Relaxed crystal structures

La2Sc2O (P4/mmm), relaxed in r2SCAN+rVV10:
{"group": "P4/mmm", "cell": {"a": 4.48, "c": 5.532}, "sites": [["Sc", "2e", 0, 0.5, 0.5], ["La", "1a", 0, 0, 0], ["La", "1c", 0.5, 0.5, 0], ["O", "1b", 0, 0, 0.5]]}
